Relaxed structures from a DFT study of Ti substituting for Sc at the Σ3 (112)[1-10] symmetric tilt grain boundary in L12 Al3Sc

They can include metastable forms and reference structures, such as a clean host or a free molecule. Learned potentials proposed many of the starting structures, and made any amorphous part.

A periodic cell (Al180Sc59Ti), relaxed in r2SCAN with the first 40 atoms held:
240
Lattice="11.5587 7.0782 0 -11.5587 7.0782 0 0 0 25.6101" pbc="T T T"
Sc 0 2.244 0.125
Sc 0 9.322 0.125
Al -7.167 4.613 0.354
Al -4.392 4.613 0.354
Al 4.392 4.613 0.354
Al 7.167 4.613 0.354
Al -1.486 4.699 0.416
Al 1.485 4.699 0.416
Al -1.486 11.777 0.416
Al 1.485 11.777 0.416
Sc -2.957 2.21 0.86
Sc 2.957 2.21 0.86
Al -5.78 9.195 0.866
Al 5.779 9.195 0.866
Sc -2.957 9.288 0.86
Sc 2.957 9.288 0.86
Al -10.169 7.025 1.826
Al -1.39 7.025 1.826
Al 1.39 7.025 1.826
Al 10.169 7.025 1.826
Al -7.186 6.944 1.862
Al -4.374 6.944 1.862
Al 4.373 6.943 1.862
Al 7.185 6.943 1.862
Al -5.78 4.835 23.697
Sc -2.883 4.805 23.654
Sc 2.883 4.805 23.654
Al 5.779 4.835 23.697
Sc -2.883 11.883 23.654
Sc 2.883 11.883 23.654
Al 0 4.733 23.753
Al 0 11.811 23.753
Al -9.997 7.127 24.718
Al -1.562 7.127 24.718
Al 1.562 7.127 24.718
Al 9.997 7.127 24.718
Al -7.208 7.172 24.718
Al -4.351 7.172 24.718
Al 4.351 7.172 24.718
Al 7.208 7.172 24.718
Al -2.899 4.569 2.747
Al 2.902 4.569 2.746
Al -2.899 11.648 2.747
Al 2.902 11.648 2.746
Sc -5.779 4.561 2.779
Sc 0.001 4.614 2.781
Sc 5.78 4.561 2.779
Sc 0.001 11.692 2.78
Al -1.423 2.217 3.411
Al 1.424 2.218 3.412
Al -1.422 9.295 3.411
Al 1.424 9.297 3.413
Al -7.222 9.276 3.473
Al -4.334 9.277 3.474
Al 4.337 9.276 3.473
Al 7.224 9.277 3.474
Sc -8.674 6.962 4.36
Al -5.778 6.957 4.358
Sc -2.883 6.962 4.36
Al 0.002 6.979 4.354
Sc 2.885 6.961 4.359
Al 5.78 6.957 4.359
Sc 8.676 6.963 4.361
Al 0.002 14.057 4.354
Al -7.223 4.606 5.233
Al -4.33 4.606 5.231
Al -1.443 4.618 5.227
Al 1.447 4.617 5.226
Al 4.335 4.606 5.233
Al 7.228 4.607 5.231
Al -1.442 11.696 5.227
Al 1.446 11.695 5.226
Al -2.88 2.249 5.99
Sc 0.001 2.252 5.979
Al 2.884 2.25 5.991
Sc -5.776 9.309 6.004
Al -2.879 9.327 5.99
Sc 0.001 9.331 5.979
Al 2.882 9.328 5.991
Sc 5.78 9.308 6.004
Al -7.23 6.947 6.865
Al -4.325 6.946 6.864
Al 4.328 6.945 6.864
Al 7.233 6.946 6.865
Al -10.118 6.96 6.874
Al -1.436 6.961 6.87
Al 1.441 6.96 6.87
Al 10.122 6.961 6.875
Al -5.776 4.583 7.756
Sc -2.888 4.603 7.775
Al 0.002 4.61 7.754
Sc 2.893 4.603 7.774
Al 5.78 4.584 7.755
Sc -2.892 11.681 7.771
Al 0.002 11.691 7.755
Sc 2.897 11.681 7.771
Al -1.431 2.238 8.48
Al 1.435 2.239 8.481
Al -7.227 9.29 8.474
Al -4.326 9.29 8.479
Al -1.429 9.315 8.481
Al 1.434 9.316 8.481
Al 4.328 9.289 8.477
Al 7.23 9.289 8.476
Sc -5.778 6.941 9.341
Sc 5.78 6.941 9.341
Al -8.654 6.949 9.39
Al -2.899 6.943 9.394
Al 2.902 6.943 9.392
Al 8.658 6.949 9.39
Sc 0.002 6.974 9.405
Sc 0.002 14.059 9.415
Al -1.496 4.696 10.4
Al 1.501 4.696 10.398
Al -1.492 11.772 10.385
Al 1.497 11.772 10.384
Al -7.2 4.654 10.502
Al -4.359 4.654 10.492
Al 4.366 4.653 10.488
Al 7.205 4.655 10.501
Sc -2.883 2.268 10.85
Sc 2.887 2.269 10.851
Al 0.002 2.365 10.941
Al -5.776 9.313 10.894
Sc -2.873 9.337 10.855
Sc 2.877 9.336 10.856
Al 5.779 9.312 10.894
Al 0.001 9.423 10.947
Al -10.005 7.048 11.922
Al -7.204 6.987 11.918
Al -4.339 6.977 11.916
Al -1.517 7.004 11.924
Al 1.52 7.006 11.924
Al 4.343 6.976 11.918
Al 7.208 6.986 11.916
Al 10.009 7.047 11.922
Ti 0.004 4.827 12.781
Sc 0.003 11.918 12.934
Al -1.446 2.444 13.214
Al 1.451 2.443 13.215
Al -1.476 9.448 13.223
Al 1.481 9.448 13.225
Al -4.393 9.547 13.156
Al 4.397 9.546 13.156
Al -7.173 9.55 13.159
Al 7.176 9.552 13.158
Sc -2.909 4.866 13.637
Sc 2.911 4.865 13.638
Al -5.764 4.966 13.659
Al 5.768 4.965 13.661
Sc -2.956 11.953 13.66
Sc 2.958 11.951 13.661
Al -1.364 7.107 14.62
Al 1.365 7.105 14.62
Al -10.168 7.155 14.626
Al 10.171 7.157 14.626
Al -7.175 7.216 14.661
Al -4.358 7.214 14.656
Al 4.362 7.214 14.656
Al 7.179 7.216 14.661
Al -2.896 2.507 15.538
Al 2.897 2.506 15.539
Al -2.899 9.593 15.547
Al 2.901 9.592 15.547
Sc 0 2.476 15.591
Sc 0.001 9.536 15.582
Sc -5.775 9.595 15.579
Sc 5.778 9.595 15.579
Al -1.429 4.849 16.233
Al 1.432 4.85 16.232
Al -1.42 11.943 16.207
Al 1.422 11.944 16.206
Al -7.221 4.88 16.271
Al -4.334 4.88 16.263
Al 4.336 4.879 16.264
Al 7.223 4.881 16.27
Al 0 0.1 17.152
Sc -8.673 7.193 17.157
Al -5.775 7.196 17.154
Sc -2.879 7.191 17.151
Al 0 7.173 17.157
Sc 2.88 7.189 17.151
Al 5.777 7.196 17.153
Sc 8.674 7.195 17.156
Al -1.445 2.458 18.03
Al 1.445 2.456 18.032
Al -7.228 9.549 18.026
Al -4.333 9.547 18.03
Al -1.446 9.538 18.022
Al 1.445 9.536 18.024
Al 4.331 9.547 18.028
Al 7.227 9.55 18.027
Sc -5.781 4.844 18.8
Al -2.882 4.826 18.79
Sc 0.001 4.821 18.784
Al 2.882 4.827 18.789
Sc 5.781 4.844 18.8
Al -2.882 11.906 18.788
Sc 0.001 11.902 18.776
Al 2.881 11.907 18.788
Al -10.119 7.192 19.672
Al -7.23 7.205 19.662
Al -4.325 7.204 19.66
Al -1.44 7.192 19.671
Al 1.44 7.191 19.671
Al 4.326 7.204 19.66
Al 7.231 7.206 19.661
Al 10.119 7.193 19.672
Al 0 9.54 20.55
Sc -2.896 2.471 20.569
Al 0 2.461 20.554
Sc 2.895 2.471 20.569
Sc -2.894 9.55 20.566
Sc 2.893 9.55 20.566
Al -5.778 9.568 20.554
Al 5.778 9.568 20.554
Al -1.433 4.836 21.283
Al 1.433 4.837 21.283
Al -7.23 4.861 21.276
Al -4.33 4.86 21.275
Al 4.331 4.861 21.276
Al 7.231 4.861 21.274
Al -1.432 11.914 21.282
Al 1.432 11.915 21.281
Sc -5.778 7.209 22.139
Sc 5.779 7.209 22.139
Sc 0 0.098 22.211
Al -8.656 7.203 22.189
Al -2.903 7.204 22.188
Sc 0 7.177 22.208
Al 2.903 7.204 22.189
Al 8.655 7.203 22.187
Al -1.495 2.383 23.179
Al 1.493 2.384 23.179
Al -1.494 9.462 23.177
Al 1.493 9.462 23.177
Al -7.2 9.494 23.288
Al -4.36 9.496 23.283
Al 4.358 9.495 23.285
Al 7.198 9.496 23.287

A slab (Al180Sc59Ti, net moment 0.2 μB), relaxed in r2SCAN with the first 40 atoms held:
240
Lattice="11.5587 7.0782 0 -11.5587 7.0782 0 0 0 37.88" pbc="T T F"
Sc -2.837 4.815 17.928
Sc 2.929 4.818 17.918
Sc -2.837 11.892 17.928
Sc 2.929 11.896 17.918
Al -5.735 4.847 17.97
Al 0.047 4.75 18.023
Al 5.824 4.847 17.97
Al 0.047 11.828 18.023
Al -9.948 7.14 18.99
Al -1.516 7.138 18.99
Al 1.611 7.14 18.99
Al 10.043 7.139 18.99
Al -7.164 7.185 18.992
Al -4.304 7.18 18.992
Al 4.395 7.185 18.992
Al 7.255 7.18 18.992
Sc 0.047 2.251 20.009
Sc 0.047 9.329 20.009
Al -7.126 4.617 20.231
Al -4.346 4.615 20.234
Al 4.433 4.617 20.231
Al 7.213 4.615 20.234
Al -1.445 4.704 20.295
Al 1.534 4.707 20.292
Al -1.445 11.782 20.295
Al 1.534 11.785 20.292
Sc -2.911 2.212 20.728
Sc 2.998 2.212 20.741
Al -5.736 9.197 20.747
Al 5.823 9.198 20.747
Sc -2.911 9.29 20.728
Sc 2.998 9.29 20.741
Al -7.139 6.947 21.748
Al 4.42 6.946 21.748
Al -10.132 7.026 21.709
Al -1.352 7.026 21.714
Al 1.427 7.026 21.709
Al 10.207 7.026 21.714
Al -4.331 6.947 21.751
Al 7.228 6.947 21.751
Al -2.625 7.193 6.507
Al 0.091 0.633 6.618
Al 8.931 6.914 6.608
Al 0.059 7.708 6.591
Al -5.472 7.19 6.69
Al 5.806 7.224 6.691
Al 1.754 2.564 7.127
Al -1.696 2.469 7.188
Al -7.077 9.419 7.222
Al 4.353 9.487 7.24
Al 1.641 9.669 7.159
Al 7.265 9.38 7.251
Al -4.234 9.558 7.324
Al -1.65 9.639 7.257
Sc -0.038 4.952 7.473
Sc -0.111 12.076 7.494
Al -5.798 4.775 7.974
Sc 3.097 4.831 7.998
Al 5.958 4.801 7.96
Sc 2.98 11.915 8.035
Sc -3.009 4.806 8.068
Ti -2.899 11.838 8.319
Al -10.016 7.214 8.812
Al 1.536 7.197 8.779
Al -7.162 7.21 8.92
Al -1.415 7.194 8.921
Al 7.322 7.146 8.969
Al -4.227 7.242 9.036
Al 4.368 7.232 8.961
Al 10.139 7.178 8.956
Sc 0.05 2.486 9.679
Al 2.958 2.469 9.702
Al 2.938 9.548 9.719
Sc 0.049 9.578 9.717
Al -2.856 2.439 9.759
Al -2.846 9.547 9.82
Sc 5.837 9.531 9.816
Sc -5.725 9.558 9.849
Al 1.463 4.872 10.437
Al -1.363 4.861 10.47
Al -1.356 11.939 10.534
Al 1.457 11.962 10.479
Al -7.195 4.846 10.568
Al -4.301 4.838 10.593
Al 7.276 4.833 10.628
Al 4.378 4.851 10.565
Al 0.062 0.145 11.397
Sc -8.626 7.214 11.429
Al -5.741 7.195 11.449
Al 0.06 7.207 11.38
Sc 2.926 7.207 11.426
Al 5.821 7.193 11.444
Sc -2.832 7.193 11.475
Sc 8.718 7.191 11.476
Al -1.382 2.485 12.248
Al 1.484 2.499 12.227
Al 1.489 9.57 12.243
Al -4.285 9.546 12.325
Al 7.271 9.546 12.297
Al -7.184 9.551 12.297
Al -1.377 9.557 12.279
Al 4.378 9.551 12.289
Sc 0.049 4.852 13.046
Sc -5.734 4.84 13.085
Al -2.829 4.822 13.082
Al 2.92 4.835 13.061
Sc 5.824 4.843 13.089
Al -2.826 11.902 13.103
Sc 0.052 11.931 13.059
Al 2.925 11.915 13.067
Al -10.069 7.218 13.932
Al -7.193 7.214 13.936
Al -1.385 7.211 13.945
Al 1.487 7.214 13.93
Al 4.366 7.214 13.933
Al 7.279 7.215 13.949
Al 10.172 7.217 13.945
Al -4.278 7.211 13.951
Sc -2.843 2.479 14.841
Al 0.046 2.481 14.795
Sc 2.935 2.485 14.832
Al -5.736 9.573 14.822
Al 0.048 9.556 14.806
Sc 2.938 9.561 14.835
Al 5.823 9.572 14.814
Sc -2.843 9.554 14.859
Al -7.184 4.869 15.546
Al 1.476 4.852 15.546
Al 4.372 4.872 15.547
Al 1.478 11.931 15.549
Al -1.383 4.848 15.553
Al -4.282 4.864 15.554
Al 7.276 4.868 15.557
Al -1.383 11.928 15.558
Sc -5.734 7.219 16.415
Sc 5.823 7.22 16.414
Sc 0.047 0.118 16.476
Al -8.61 7.219 16.455
Al -2.856 7.213 16.465
Sc 0.047 7.194 16.477
Al 2.947 7.218 16.453
Al 8.702 7.217 16.465
Al 1.543 2.397 17.45
Al -1.448 2.396 17.453
Al -1.448 9.472 17.458
Al 1.545 9.473 17.452
Al -7.157 9.506 17.559
Al -4.309 9.502 17.578
Al 4.403 9.507 17.558
Al 7.25 9.504 17.572
Al -2.857 4.576 22.625
Al 2.944 4.574 22.623
Al -2.857 11.654 22.625
Al 2.944 11.652 22.623
Sc -5.739 4.563 22.656
Sc 0.046 4.616 22.651
Sc 5.82 4.563 22.656
Sc 0.046 11.694 22.651
Al -1.382 2.222 23.289
Al 1.465 2.22 23.291
Al -1.382 9.3 23.289
Al 1.465 9.298 23.291
Al -7.175 9.281 23.356
Al -4.29 9.28 23.35
Al 4.384 9.28 23.356
Al 7.268 9.28 23.35
Sc -8.63 6.974 24.237
Al -5.73 6.965 24.233
Al 0.036 6.984 24.223
Sc 2.929 6.974 24.237
Al 5.829 6.965 24.233
Al 0.036 14.062 24.223
Sc -2.844 6.971 24.262
Sc 8.715 6.971 24.262
Al -7.177 4.61 25.11
Al -4.294 4.61 25.101
Al -1.399 4.611 25.089
Al 1.488 4.612 25.101
Al 4.381 4.61 25.111
Al 7.265 4.61 25.101
Al -1.399 11.689 25.089
Al 1.488 11.69 25.1
Al -2.841 2.235 25.895
Sc 0.035 2.249 25.861
Al 2.933 2.243 25.914
Sc -5.723 9.32 25.879
Al -2.841 9.313 25.895
Sc 0.035 9.328 25.861
Al 2.933 9.321 25.914
Sc 5.836 9.32 25.879
Al -10.111 6.968 26.728
Al -7.14 6.963 26.731
Al 1.448 6.968 26.729
Al 4.419 6.963 26.731
Al -4.29 6.959 26.797
Al -1.399 6.962 26.791
Al 7.269 6.959 26.797
Al 10.16 6.962 26.791
Sc -2.844 4.563 27.541
Sc -2.843 11.641 27.541
Al -5.717 4.586 27.65
Al 0.028 4.588 27.639
Sc 2.933 4.627 27.608
Al 5.842 4.586 27.65
Al 0.029 11.665 27.64
Sc 2.933 11.706 27.608
Al 1.449 2.273 28.44
Al -7.139 9.352 28.442
Al 1.449 9.352 28.44
Al 4.42 9.352 28.442
Al -1.379 2.227 28.45
Al -4.306 9.303 28.456
Al -1.379 9.305 28.45
Al 7.253 9.302 28.455
Al -8.625 7.114 28.991
Al 2.934 7.113 28.992
Al -2.844 6.848 29.33
Al 8.715 6.848 29.329
Sc -5.774 6.954 29.367
Sc 0.089 6.952 29.363
Sc 5.785 6.954 29.366
Sc 0.089 14.031 29.364
Al -7.058 4.49 30.185
Al -4.261 4.541 30.177
Al -1.426 4.542 30.18
Al 1.365 4.492 30.178
Al 4.501 4.491 30.185
Al 7.298 4.541 30.177
Al -1.426 11.62 30.18
Al 1.366 11.57 30.178
Sc -2.841 2.107 30.911
Sc 2.938 2.116 30.923
Al 0.013 2.339 30.923
Sc -2.84 9.185 30.911
Sc 2.938 9.193 30.923
Al -5.701 9.417 30.929
Al 0.013 9.417 30.922
Al 5.858 9.417 30.928
Al -8.632 6.219 31.403
Al 2.927 6.218 31.405

A slab (Al180Sc59Ti, net moment 0.2 μB), relaxed in r2SCAN with the first 40 atoms held:
240
Lattice="11.5587 7.0782 0 -11.5587 7.0782 0 0 0 37.88" pbc="T T F"
Sc -2.837 4.815 17.928
Sc 2.929 4.818 17.918
Sc -2.837 11.892 17.928
Sc 2.929 11.896 17.918
Al -5.735 4.847 17.97
Al 0.047 4.75 18.023
Al 5.824 4.847 17.97
Al 0.047 11.828 18.023
Al -9.948 7.14 18.99
Al -1.516 7.138 18.99
Al 1.611 7.14 18.99
Al 10.043 7.139 18.99
Al -7.164 7.185 18.992
Al -4.304 7.18 18.992
Al 4.395 7.185 18.992
Al 7.255 7.18 18.992
Sc 0.047 2.251 20.009
Sc 0.047 9.329 20.009
Al -7.126 4.617 20.231
Al -4.346 4.615 20.234
Al 4.433 4.617 20.231
Al 7.213 4.615 20.234
Al -1.445 4.704 20.295
Al 1.534 4.707 20.292
Al -1.445 11.782 20.295
Al 1.534 11.785 20.292
Sc -2.911 2.212 20.728
Sc 2.998 2.212 20.741
Al -5.736 9.197 20.747
Al 5.823 9.198 20.747
Sc -2.911 9.29 20.728
Sc 2.998 9.29 20.741
Al -7.139 6.947 21.748
Al 4.42 6.946 21.748
Al -10.132 7.026 21.709
Al -1.352 7.026 21.714
Al 1.427 7.026 21.709
Al 10.207 7.026 21.714
Al -4.331 6.947 21.751
Al 7.228 6.947 21.751
Al -2.613 7.151 6.484
Al 9.058 7.157 6.477
Al 0.175 0.655 6.595
Al 0.051 7.785 6.605
Al -5.547 7.147 6.696
Al 6.171 7.153 6.662
Al 1.764 9.647 7.11
Al -1.586 2.552 7.194
Al 1.727 2.645 7.189
Al 4.466 9.392 7.21
Al -1.719 9.638 7.172
Al -7.165 9.493 7.302
Al -4.33 9.462 7.286
Al 7.341 9.476 7.283
Sc 0.026 5.029 7.455
Sc -0.049 12.058 7.476
Al -5.727 4.755 7.977
Al 5.687 4.796 7.985
Sc 3.045 11.909 8.009
Sc -2.941 4.833 8.111
Sc -3.042 11.94 8.08
Ti 2.998 4.725 8.292
Al 1.603 7.152 8.725
Al -10.011 7.2 8.818
Al 4.373 7.141 8.864
Al -7.171 7.225 8.939
Al -1.42 7.21 8.91
Al 10.155 7.215 8.919
Al -4.239 7.234 9.023
Al 7.321 7.25 9.051
Sc 0.071 2.508 9.712
Al 2.956 9.514 9.673
Sc 0.063 9.559 9.655
Al -2.832 2.473 9.78
Al 2.952 2.452 9.767
Sc 5.829 9.536 9.827
Al -2.854 9.558 9.768
Sc -5.728 9.56 9.861
Al 1.456 11.949 10.445
Al -1.355 4.878 10.498
Al 1.46 4.879 10.497
Al -1.362 11.947 10.47
Al -7.186 4.84 10.56
Al -4.288 4.842 10.604
Al 4.358 4.837 10.611
Al 7.263 4.852 10.613
Al 0.061 0.131 11.385
Sc -8.629 7.202 11.435
Al 0.063 7.222 11.375
Sc 2.933 7.208 11.423
Al 5.816 7.195 11.446
Al -5.736 7.195 11.453
Sc -2.832 7.202 11.466
Sc 8.729 7.197 11.475
Al -1.376 9.569 12.242
Al 1.485 9.571 12.216
Al -1.381 2.486 12.262
Al 1.483 2.487 12.261
Al -7.182 9.545 12.317
Al 4.375 9.546 12.285
Al -4.278 9.552 12.313
Al 7.275 9.551 12.305
Sc 0.051 11.928 13.047
Sc -5.737 4.839 13.085
Al -2.828 4.829 13.086
Al 2.92 4.837 13.083
Sc 5.823 4.843 13.092
Sc 0.05 4.856 13.053
Al -2.825 11.904 13.085
Al 2.92 11.909 13.062
Al -10.072 7.213 13.935
Al -7.193 7.21 13.94
Al -4.277 7.212 13.947
Al -1.385 7.218 13.937
Al 1.487 7.22 13.927
Al 4.365 7.216 13.937
Al 7.28 7.215 13.949
Al 10.174 7.214 13.943
Sc -2.843 2.48 14.847
Al 0.046 2.48 14.805
Sc 2.937 2.481 14.85
Al -5.733 9.573 14.824
Sc -2.841 9.557 14.844
Al 0.047 9.559 14.791
Sc 2.935 9.562 14.827
Al 5.824 9.572 14.816
Al -7.184 4.867 15.547
Al 1.476 4.855 15.549
Al 4.374 4.872 15.55
Al 1.476 11.928 15.547
Al -4.282 4.866 15.554
Al -1.385 4.852 15.554
Al 7.279 4.867 15.556
Al -1.383 11.927 15.553
Sc -5.734 7.218 16.415
Sc 5.824 7.22 16.415
Sc 0.046 0.116 16.477
Al -8.611 7.215 16.456
Al -2.857 7.215 16.462
Sc 0.046 7.197 16.474
Al 2.947 7.221 16.455
Al 8.702 7.215 16.464
Al 1.544 9.475 17.449
Al -1.45 2.394 17.456
Al 1.543 2.395 17.455
Al -1.448 9.474 17.453
Al -7.155 9.506 17.565
Al -4.308 9.503 17.572
Al 4.402 9.507 17.558
Al 7.25 9.504 17.571
Al -2.857 4.576 22.625
Al 2.944 4.574 22.623
Al -2.857 11.655 22.625
Al 2.944 11.652 22.623
Sc -5.739 4.563 22.656
Sc 0.046 4.616 22.651
Sc 5.82 4.563 22.656
Sc 0.046 11.694 22.651
Al -1.382 2.222 23.289
Al 1.465 2.22 23.291
Al -1.382 9.3 23.289
Al 1.465 9.298 23.291
Al -7.175 9.281 23.355
Al -4.29 9.28 23.35
Al 4.383 9.281 23.356
Al 7.268 9.28 23.35
Sc -8.63 6.974 24.237
Al -5.73 6.966 24.233
Al 0.036 6.984 24.223
Sc 2.929 6.974 24.237
Al 5.828 6.966 24.233
Al 0.036 14.063 24.223
Sc -2.843 6.971 24.262
Sc 8.715 6.971 24.262
Al -7.177 4.61 25.11
Al -4.294 4.611 25.101
Al -1.399 4.611 25.089
Al 1.488 4.612 25.1
Al 4.381 4.61 25.11
Al 7.265 4.611 25.101
Al -1.399 11.69 25.089
Al 1.488 11.691 25.1
Al -2.841 2.235 25.895
Sc 0.035 2.25 25.861
Al 2.933 2.243 25.913
Sc -5.723 9.32 25.879
Al -2.841 9.313 25.895
Sc 0.035 9.328 25.861
Al 2.933 9.322 25.914
Sc 5.836 9.32 25.879
Al -10.111 6.968 26.728
Al -7.14 6.963 26.731
Al 1.448 6.968 26.729
Al 4.418 6.963 26.732
Al -4.29 6.959 26.797
Al -1.398 6.962 26.791
Al 7.269 6.959 26.797
Al 10.16 6.962 26.791
Sc -2.843 4.563 27.54
Sc -2.844 11.642 27.541
Al -5.717 4.586 27.65
Al 0.029 4.588 27.639
Sc 2.933 4.627 27.606
Al 5.842 4.586 27.649
Al 0.029 11.666 27.639
Sc 2.933 11.706 27.608
Al -1.379 2.227 28.449
Al 1.449 2.274 28.439
Al -1.379 9.306 28.45
Al -7.139 9.353 28.441
Al 1.449 9.351 28.44
Al 4.42 9.352 28.442
Al -4.306 9.303 28.455
Al 7.253 9.303 28.455
Al -8.625 7.114 28.991
Al 2.934 7.111 28.993
Al -2.844 6.848 29.33
Al 8.715 6.848 29.33
Sc -5.774 6.954 29.366
Sc 0.089 6.953 29.363
Sc 5.785 6.954 29.366
Sc 0.089 14.031 29.363
Al -7.058 4.491 30.185
Al -4.261 4.542 30.177
Al -1.425 4.543 30.179
Al 1.368 4.494 30.177
Al 4.499 4.492 30.184
Al 7.297 4.543 30.177
Al -1.426 11.621 30.18
Al 1.366 11.571 30.178
Sc -2.84 2.108 30.909
Sc 2.938 2.116 30.922
Al 0.013 2.341 30.922
Sc -2.841 9.187 30.909
Sc 2.938 9.194 30.922
Al -5.701 9.418 30.927
Al 0.013 9.418 30.922
Al 5.858 9.418 30.928
Al -8.632 6.22 31.403
Al 2.926 6.221 31.408
